Relaxed structures: Fm-3m Rh(100) on P63/mmc CuS(0001)

5 cells of Rh(100) on 3 of CuS(0001), with [001] along [11-20]; the film is strained by +2.8% and −1.0% in the plane and −0.6% along its normal. The learned potential PET-MAD placed the film on the substrate, for up to three pairs of terminations. DFT then relaxed up to 6 Å on each side of the interface, with the rest of the substrate held and the rest of the film rigid, and the same atoms of each slab alone.

The interface (Cu18Rh35S18), relaxed in r2SCAN+rVV10:
71
Lattice="3.755 0 0 -1.8775 9.7557 0 0 0 40.32" pbc="T T F"
S 1.872 1.079 6.574
Cu -0.006 2.163 6.56
S -0.006 4.331 6.574
Cu 1.872 5.415 6.56
S 1.872 7.583 6.574
Cu -0.006 8.667 6.56
Cu 1.881 1.081 8.85
Cu 0.003 4.333 8.85
Cu 1.881 7.585 8.85
S 1.879 3.248 9.591
S 0.002 6.5 9.591
S -1.876 9.752 9.591
S 0 0 11.688
S 1.877 3.252 11.688
S 0 6.504 11.688
Cu 0 2.168 12.383
Cu 1.877 5.42 12.383
Cu 0 8.672 12.383
Cu 1.877 1.084 14.706
S 0 2.168 14.706
Cu 0 4.336 14.706
S 1.877 5.42 14.706
Cu 1.877 7.588 14.706
S 0 8.672 14.706
Cu 0.108 8.669 16.994
Cu 0.097 2.255 17.052
Cu 1.879 5.518 17.194
S 0.101 0.053 17.581
S 1.974 3.302 17.756
S -0.002 6.591 17.86
S -1.677 9.413 19.697
S 2.048 3.128 19.912
Cu -0.397 7.527 19.852
Cu 2.076 0.22 20.801
Cu 0.178 2.184 20.752
S 0.203 5.987 21.309
Rh 0.166 7.969 22.543
Rh 0.182 0.173 22.601
Rh 2.063 2.148 22.603
Rh 0.186 4.066 22.612
Rh 2.068 6.024 22.57
Rh 2.059 0.172 24.433
Rh 2.056 7.989 24.44
Rh 0.178 2.112 24.451
Rh 2.061 4.064 24.469
Rh 0.183 6.024 24.496
Rh 0.181 0.163 26.322
Rh 2.059 2.127 26.33
Rh 0.184 4.07 26.314
Rh 2.06 6.03 26.336
Rh 0.181 7.982 26.303
Rh 2.06 0.173 28.2
Rh 0.182 2.124 28.2
Rh 2.059 4.075 28.2
Rh 0.182 6.026 28.2
Rh 2.06 7.977 28.2
Rh 0.181 0.174 30.082
Rh 2.058 2.125 30.082
Rh 0.181 4.076 30.082
Rh 2.058 6.027 30.082
Rh 0.181 7.978 30.082
Rh 2.057 0.171 31.964
Rh 0.18 2.122 31.964
Rh 2.057 4.073 31.964
Rh 0.18 6.024 31.964
Rh 2.057 7.976 31.964
Rh 0.182 0.172 33.751
Rh 2.06 2.123 33.751
Rh 0.182 4.074 33.751
Rh 2.06 6.026 33.751
Rh 0.182 7.977 33.751

The strained slab of Fm-3m Rh(100) alone (Rh35), relaxed in r2SCAN+rVV10:
35
Lattice="3.755 0 0 -1.8775 9.7557 0 0 0 25.6" pbc="T T F"
Rh 0.171 0.182 7.239
Rh 2.049 2.133 7.239
Rh 0.171 4.084 7.239
Rh 2.049 6.035 7.239
Rh 0.171 7.986 7.239
Rh 2.049 0.181 9.037
Rh 0.172 2.132 9.037
Rh 2.049 4.084 9.037
Rh 0.171 6.035 9.037
Rh 2.049 7.986 9.037
Rh 0.172 0.182 10.921
Rh 2.049 2.133 10.921
Rh 0.172 4.084 10.921
Rh 2.049 6.035 10.921
Rh 0.172 7.986 10.921
Rh 2.049 0.182 12.799
Rh 0.172 2.133 12.799
Rh 2.049 4.084 12.799
Rh 0.172 6.035 12.799
Rh 2.049 7.986 12.799
Rh 0.17 0.183 14.681
Rh 2.048 2.134 14.681
Rh 0.17 4.085 14.681
Rh 2.048 6.036 14.681
Rh 0.17 7.987 14.681
Rh 2.047 0.18 16.564
Rh 0.17 2.131 16.564
Rh 2.047 4.082 16.564
Rh 0.17 6.033 16.564
Rh 2.047 7.984 16.564
Rh 0.172 0.181 18.35
Rh 2.049 2.132 18.35
Rh 0.172 4.083 18.35
Rh 2.049 6.035 18.35
Rh 0.172 7.986 18.35

The interface (Cu18Rh35S18), relaxed in r2SCAN+rVV10:
71
Lattice="3.755 0 0 -1.8775 9.7557 0 0 0 40.32" pbc="T T F"
Cu -0.025 2.156 6.811
Cu 1.852 5.407 6.811
Cu -0.025 8.659 6.811
S 1.853 3.238 7.01
S -0.024 6.49 7.01
S 1.854 9.742 7.01
S 3.732 0.001 9.196
S 1.854 3.253 9.196
S -0.023 6.505 9.196
Cu 1.853 1.084 9.883
Cu -0.024 4.336 9.883
Cu 1.853 7.588 9.883
S 1.877 1.084 12.191
Cu 0 2.168 12.191
S 0 4.336 12.191
Cu 1.877 5.42 12.191
S 1.877 7.588 12.191
Cu 0 8.672 12.191
Cu 1.877 1.084 14.514
Cu 0 4.336 14.514
Cu 1.877 7.588 14.514
S 0 0 15.209
S 1.877 3.252 15.209
S 0 6.504 15.209
S 1.858 3.201 17.324
S 0.005 6.431 17.329
S -1.847 9.716 17.3
Cu 0.048 8.592 17.909
Cu -0.034 2.11 17.996
Cu 1.891 5.355 18.061
Cu 1.753 7.988 20.003
S -0.129 9.065 20.148
S 0.344 2.525 20.238
Cu -0.472 4.567 20.184
S 1.54 5.832 20.414
Cu 2.269 1.409 20.552
Rh 0.469 1.384 22.4
Rh 2.406 3.357 22.42
Rh -1.362 7.188 22.404
Rh 0.461 9.143 22.38
Rh 0.528 5.275 22.456
Rh 2.368 1.362 24.246
Rh -1.402 9.17 24.232
Rh 0.521 3.319 24.266
Rh 2.405 5.274 24.279
Rh 0.502 7.237 24.277
Rh 0.501 1.366 26.124
Rh 2.381 3.316 26.122
Rh 0.501 5.266 26.132
Rh -1.369 7.222 26.131
Rh 0.504 9.177 26.12
Rh 2.381 1.366 28.008
Rh 0.504 3.317 28.008
Rh 2.381 5.268 28.008
Rh 0.504 7.219 28.008
Rh -1.373 9.17 28.008
Rh 0.502 1.367 29.89
Rh 2.38 3.318 29.89
Rh 0.503 5.269 29.89
Rh -1.375 7.22 29.89
Rh 0.502 9.171 29.89
Rh 2.379 1.364 31.773
Rh 0.502 3.315 31.773
Rh 2.379 5.266 31.773
Rh 0.502 7.218 31.773
Rh -1.376 9.169 31.773
Rh 0.504 1.365 33.559
Rh 2.381 3.316 33.559
Rh 0.504 5.268 33.559
Rh -1.373 7.219 33.559
Rh 0.504 9.17 33.559
